Relaxed surfaces of Li2TaBiO6 (R3)

Miller indices refer to the conventional cell with roughly a = 5.2 Å, c = 14.0 Å. A slab's termination, or an adsorbate's site, needn't be the most stable one. Unless it was free, the lattice is the bulk crystal's, which may come from another functional.

A (11-20) slab (4 Bi, 8 Li, 24 O and 4 Ta atoms), relaxed in r2SCAN+rVV10 with the first 17 atoms held:
40
Lattice="5.5401 0 0 0.6713 7.5642 0 0 0 24.6851" pbc="T T F"
O 3.733 0.416 10.27
O 5.865 5.711 10.344
Ta 0.008 0.005 11.086
Li 3.347 2.154 11.086
Bi 0.349 3.791 11.086
Li 3.717 5.959 11.086
O 5.542 1.808 11.805
O 4.004 4.198 12.007
O 2.244 6.932 12.041
O 5.1 6.9 12.644
O 2.759 1.929 12.94
O 1.299 4.198 12.867
Bi 2.783 0.008 13.683
Li 0.611 2.177 13.683
Ta 3.114 3.788 13.683
Li 0.912 5.936 13.683
O 3.108 5.59 14.402
O 5.116 7.249 7.469
O 3.097 2.05 7.738
O 1.362 4.336 7.733
Li 5.173 1.656 8.241
Li 5.602 5.557 8.346
Bi 2.799 0.063 8.487
Ta 2.812 3.754 8.596
O 3.492 5.56 8.985
O 0.941 0.476 9.358
O 4.745 3.187 9.456
O 2.083 3.149 10.199
O 0.887 0.458 14.484
O 4.678 3.116 14.555
O 1.987 3.191 15.361
O 5.726 5.765 15.458
O 3.606 0.392 15.562
Ta 0.074 0.041 16.12
Bi 5.75 3.818 16.214
Li 3.439 5.9 16.447
Li 3.403 2.213 16.455
O 5.47 1.794 16.901
O 4.121 4.226 17.237
O 1.937 6.817 17.186

A (2-1-16) slab (6 Bi, 12 Li, 36 O and 6 Ta atoms), relaxed in r2SCAN+rVV10 with the first 24 atoms held:
60
Lattice="7.5939 0 0 -3.5521 8.2647 0 0 0 25.341" pbc="T T F"
Li 6.264 1.06 10.924
O -0.27 4.92 10.918
O -1.386 7.377 10.869
Li 2.442 1.049 10.955
O 4.535 5.235 11.935
O 5.843 2.638 12.093
O 3.551 7.905 12.07
Bi 0.254 3.373 12.172
Ta 4.048 3.372 12.177
O 0.745 6.894 12.454
O 2.166 4.008 12.603
O 3.282 1.551 12.652
Li 2.442 5.945 12.689
Li -1.33 5.956 12.658
O 0.494 1.866 13.669
O -0.491 4.536 13.804
O -1.751 7.534 13.826
Ta 0.006 0.003 13.91
Bi 3.807 0.004 13.906
O 4.297 3.525 14.188
O 5.718 0.639 14.336
Li 2.222 2.587 14.392
Li 5.994 2.576 14.423
O 3.282 6.446 14.386
O 2.169 1.042 8.072
Li -1.607 7.465 8.12
O 4.133 4.582 8.162
O 6.375 2.28 8.498
O 1.13 3.585 8.482
Bi 4.21 1.924 8.578
O -0.114 6.439 8.662
Ta 0.594 1.879 8.805
Li -0.535 4.559 8.834
O 5.046 5.181 8.918
O 4.116 8.056 8.94
Li 2.497 4.434 9.298
O 4.565 0.383 10.051
O 3.523 2.973 10.321
O 2.312 6.012 10.277
Ta 0.484 6.772 10.361
Bi 4.275 6.742 10.485
O 0.692 1.875 10.706
O 1.795 4.124 15.382
O 2.994 1.236 15.465
O 0.29 6.809 15.461
Bi 3.719 4.957 15.693
Ta -0.021 4.789 15.763
O 0.356 0.182 15.884
Li -1.654 7.279 15.856
O -1.904 5.443 16.092
O -0.657 2.978 16.197
Li 1.386 7.046 17.044
Ta 3.424 1.659 17.22
O 2.99 6.082 17.277
Bi -0.325 1.312 17.449
O 3.792 3.473 17.353
O 0.675 5.2 17.518
O 4.876 0.625 17.686
O 1.869 1.385 18.163
Li 2.329 4.606 18.212

A (0001) slab (6 Bi, 12 Li, 36 O and 6 Ta atoms), relaxed in r2SCAN+rVV10 with the first 20 atoms held:
60
Lattice="5.1937 0 0 0 8.9957 0 0 0 28.2227" pbc="T T F"
Bi 2.597 1.499 12.109
Bi 0 5.997 12.109
O 3.636 0.043 13.128
O 0.816 1.328 13.128
O 3.339 3.127 13.128
O 1.039 4.54 13.128
O 3.413 5.826 13.128
O 0.742 7.625 13.128
Li 0 2.999 13.744
Li 2.597 7.496 13.744
Ta 0 0 14.432
Ta 2.597 4.498 14.432
O 4.474 1.519 15.402
O 1.641 3.115 15.402
O 4.272 4.361 15.402
O 1.877 6.017 15.402
O 4.238 7.613 15.402
O 1.675 8.859 15.402
Li 2.597 1.499 16.114
Li 0 5.997 16.114
Bi 0 0 7.498
Bi 2.597 4.498 7.498
O 0.785 1.599 8.518
O 3.589 3.019 8.518
O 0.82 4.379 8.518
O 3.382 6.097 8.52
O 0.992 7.516 8.52
O 3.416 8.876 8.519
Li 2.597 1.5 9.198
Li 0 5.996 9.198
Ta 0 2.999 9.729
Ta 2.597 7.497 9.729
O 1.89 0.01 10.77
O 4.24 1.632 10.769
O 1.661 2.856 10.768
O 4.487 4.508 10.769
O 1.643 6.13 10.771
O 4.256 7.355 10.771
Li 0.002 0.001 11.394
Li 2.596 4.498 11.394
Bi 0.026 3.097 16.741
Bi 2.587 7.468 16.754
O 0.821 4.737 17.588
O 3.561 5.994 17.725
O 3.265 0.191 17.776
O 0.827 7.361 17.878
O 1.101 1.773 18.257
O 3.712 3.167 18.362
Li 2.38 4.606 18.717
Ta 5.188 6.046 19.031
Ta 2.679 0.931 19.445
O 4.159 4.066 19.393
O 1.469 2.544 19.47
O 1.392 5.514 20.106
O 4.262 7.103 20.238
Li 5.072 2.827 20.448
O 1.759 8.717 20.408
O 4.123 1.268 20.509
Li 2.471 6.945 20.617
Li 5.119 8.672 20.712

A (0001) slab (10 Bi, 20 Li, 60 O and 10 Ta atoms), relaxed in r2SCAN+rVV10 with the first 40 atoms held:
100
Lattice="5.1937 0 0 0 8.9957 0 0 0 37.5398" pbc="T T F"
Ta 0 0 14.432
Ta 2.597 4.498 14.432
O 4.474 1.519 15.402
O 1.641 3.115 15.402
O 4.272 4.361 15.402
O 1.877 6.017 15.402
O 4.238 7.613 15.402
O 1.675 8.859 15.402
Li 2.597 1.499 16.114
Li 0 5.997 16.114
Bi 0 2.999 16.767
Bi 2.597 7.496 16.767
O 3.339 0.129 17.787
O 1.039 1.542 17.787
O 3.413 2.827 17.787
O 0.742 4.627 17.787
O 3.636 6.04 17.787
O 0.816 7.325 17.787
Li 0 0 18.402
Li 2.597 4.498 18.402
Ta 2.597 1.499 19.091
Ta 0 5.997 19.091
O 1.641 0.117 20.061
O 4.272 1.363 20.061
O 1.877 3.018 20.061
O 4.238 4.614 20.061
O 1.675 5.861 20.061
O 4.474 7.516 20.061
Li 0 2.999 20.773
Li 2.597 7.496 20.773
Bi 0 0 21.426
Bi 2.597 4.498 21.426
O 0.742 1.628 22.445
O 3.636 3.041 22.445
O 0.816 4.327 22.445
O 3.339 6.126 22.445
O 1.039 7.539 22.445
O 3.413 8.824 22.445
Li 2.597 1.499 23.061
Li 0 5.997 23.061
Bi 0 0 7.496
Bi 2.597 4.498 7.496
O 0.786 1.6 8.515
O 3.589 3.017 8.515
O 0.818 4.379 8.515
O 3.383 6.097 8.515
O 0.992 7.514 8.515
O 3.415 8.877 8.514
Li 2.597 1.499 9.187
Li 0 5.997 9.188
Ta 0 2.998 9.725
Ta 2.597 7.496 9.725
O 1.885 0.005 10.769
O 4.246 1.63 10.769
O 1.659 2.862 10.768
O 4.482 4.503 10.768
O 1.65 6.128 10.768
O 4.256 7.36 10.768
Li 0 0 11.416
Li 2.597 4.498 11.416
Bi 2.597 1.499 12.098
Bi 0 5.997 12.098
O 3.631 0.061 13.162
O 0.834 1.323 13.162
O 3.326 3.114 13.161
O 1.034 4.558 13.161
O 3.431 5.821 13.161
O 0.729 7.612 13.162
Li 0 2.999 13.687
Li 2.597 7.496 13.687
Ta 0.006 2.972 23.721
Ta 2.599 7.513 23.709
O 1.847 0.045 24.633
O 4.303 7.367 24.641
O 4.209 1.658 24.716
O 1.661 2.844 24.749
O 4.548 4.533 24.817
O 1.777 6.055 24.783
Li 2.687 4.378 25.225
Li 5.153 0.009 25.366
Bi 0.083 6.114 26.032
Bi 2.547 1.445 26.084
O 0.841 7.775 26.861
O 3.556 8.961 26.988
O 3.237 3.15 27.088
O 0.789 1.368 27.185
O 1.08 4.803 27.602
O 3.74 6.18 27.617
Li 2.377 7.574 28.026
Ta 5.17 0.027 28.335
Ta 2.658 3.931 28.737
O 4.179 7.067 28.669
O 1.494 5.58 28.8
O 1.39 8.523 29.398
O 4.237 1.091 29.527
O 1.742 2.729 29.715
Li 5.064 5.816 29.734
O 4.112 4.264 29.791
Li 2.449 0.961 29.929
Li 5.099 2.671 29.982

A (11-20) slab (6 Bi, 12 Li, 36 O and 6 Ta atoms), relaxed in r2SCAN+rVV10 with the first 23 atoms held:
60
Lattice="5.5401 0 0 0.6713 7.5642 0 0 0 29.8788" pbc="T T F"
O 4.004 4.198 12.007
O 2.244 6.932 12.041
O 5.1 6.9 12.644
O 2.759 1.929 12.94
O 1.299 4.198 12.867
Bi 2.783 0.008 13.683
Li 0.611 2.177 13.683
Ta 3.114 3.788 13.683
Li 0.912 5.936 13.683
O 3.108 5.59 14.402
O 0.898 0.416 14.604
O 4.678 3.15 14.638
O 1.995 3.118 15.24
O 3.733 0.416 15.463
O 5.865 5.711 15.537
Ta 0.008 0.005 16.279
Li 3.347 2.154 16.279
Bi 0.349 3.791 16.279
Li 3.717 5.959 16.279
O 5.542 1.808 16.999
O 4.004 4.198 17.201
O 2.244 6.932 17.235
O 5.1 6.9 17.837
O 5.1 7.242 7.476
O 3.087 2.048 7.771
O 1.384 4.355 7.762
Li 5.168 1.637 8.227
Li 5.619 5.564 8.357
Bi 2.797 0.058 8.512
Ta 2.807 3.746 8.649
O 3.524 5.55 9.052
O 0.941 0.48 9.346
O 4.751 3.171 9.446
O 2.085 3.125 10.247
O 3.772 0.433 10.28
O 6.001 5.705 10.358
Bi 5.841 3.758 11.087
Li 3.704 5.937 11.075
Ta 0.679 7.536 11.08
Li 3.444 2.112 11.16
O 5.558 1.775 11.821
O 1.286 4.152 18.065
O 2.73 1.914 18.189
Li 0.646 2.177 18.79
Li 0.953 5.917 18.805
Ta 3.115 3.785 18.867
Bi 3.503 7.545 18.939
O 3.039 5.58 19.582
O 0.918 0.467 19.691
O 4.689 3.113 19.716
O 2.027 3.218 20.575
O 5.726 5.768 20.562
O 3.595 0.366 20.841
Ta 0.066 0.041 21.305
Bi 5.766 3.842 21.363
Li 3.424 2.255 21.704
Li 3.386 5.875 21.701
O 5.514 1.808 22.063
O 4.15 4.227 22.418
O 1.847 6.751 22.411
